Relaxed structures: AlP/AlAs0.5P0.5 on AlP(001)

Each layer is strained to the substrate's lattice, and an alloy is one quasirandom cell.

A superlattice of the two layers (Al48As14P34), relaxed in r2SCAN:
96
Lattice="7.7258 0 0 0 7.7258 0 0 0 33.3602" pbc="T T T"
Al 0 3.866 0.737
Al 3.862 3.898 0.707
Al 0.009 7.723 0.724
Al 3.854 7.691 0.695
P 1.939 3.869 2.084
P 5.786 3.869 2.082
P 1.939 7.72 2.082
P 5.786 7.72 2.065
Al 1.939 1.931 3.437
Al 5.786 1.928 3.432
Al 1.932 5.795 3.45
Al 5.794 5.798 3.444
P 3.864 1.93 4.805
P 7.724 1.931 4.791
P 3.864 5.796 4.808
P 7.724 5.796 4.805
Al 0 0.003 6.162
Al 3.863 0.001 6.167
Al 3.864 3.862 6.166
Al 7.725 3.86 6.16
P 1.93 0.001 7.526
P 5.796 0.001 7.526
P 1.93 3.862 7.525
P 5.796 3.862 7.526
Al 1.931 1.931 8.888
Al 5.795 1.931 8.887
Al 1.931 5.795 8.887
Al 5.795 5.795 8.886
P 3.864 1.93 10.249
P 7.725 1.93 10.249
P 3.864 5.796 10.25
P 7.725 5.796 10.248
Al 3.866 0.001 11.614
Al 7.723 0 11.612
Al 0 3.863 11.607
Al 3.863 3.862 11.609
P 1.93 0.002 12.969
P 5.796 0.002 12.985
P 1.93 3.861 12.967
P 5.796 3.861 12.969
Al 1.925 1.932 14.332
Al 5.801 1.94 14.344
Al 1.932 5.794 14.323
Al 5.795 5.786 14.336
P 0.006 1.94 15.712
P 3.857 1.94 15.692
P 0.007 5.786 15.693
P 3.857 5.786 15.691
Al 3.86 0.001 17.035
Al 0.037 3.874 17.083
Al 3.827 3.863 17.068
Al 0.002 7.715 17.051
P 1.939 3.872 18.48
As 5.788 3.872 18.497
As 1.938 7.717 18.501
As 5.787 7.716 18.5
Al 5.794 1.932 19.937
Al 1.933 1.983 19.885
Al 1.97 5.744 19.919
Al 5.754 5.792 19.971
As 0.017 1.948 21.367
As 3.846 1.946 21.366
As 0.016 5.778 21.363
P 3.845 5.777 21.351
Al 3.815 7.676 22.747
Al 0.001 3.866 22.844
Al 3.86 3.911 22.794
Al 0.049 7.723 22.798
P 1.947 3.878 24.182
P 5.778 3.879 24.181
P 1.948 7.71 24.184
As 5.779 7.711 24.181
Al 1.977 1.934 25.523
Al 5.747 1.979 25.568
Al 5.792 5.748 25.613
Al 1.935 5.791 25.568
As 0.015 1.947 26.956
P 3.846 1.948 26.955
P 0.016 5.777 26.952
P 3.848 5.779 26.954
Al 3.814 3.866 28.342
Al 0.002 7.676 28.338
Al 3.86 7.724 28.291
Al 0.05 3.911 28.389
P 1.948 3.881 29.786
As 5.779 3.88 29.769
As 1.948 7.709 29.772
As 5.778 7.708 29.769
Al 5.793 1.932 31.197
Al 1.933 1.97 31.163
Al 1.984 5.757 31.218
Al 5.74 5.792 31.252
As 0.01 1.937 32.635
As 3.854 1.937 32.637
As 0.008 5.789 32.633
P 3.853 5.788 32.657
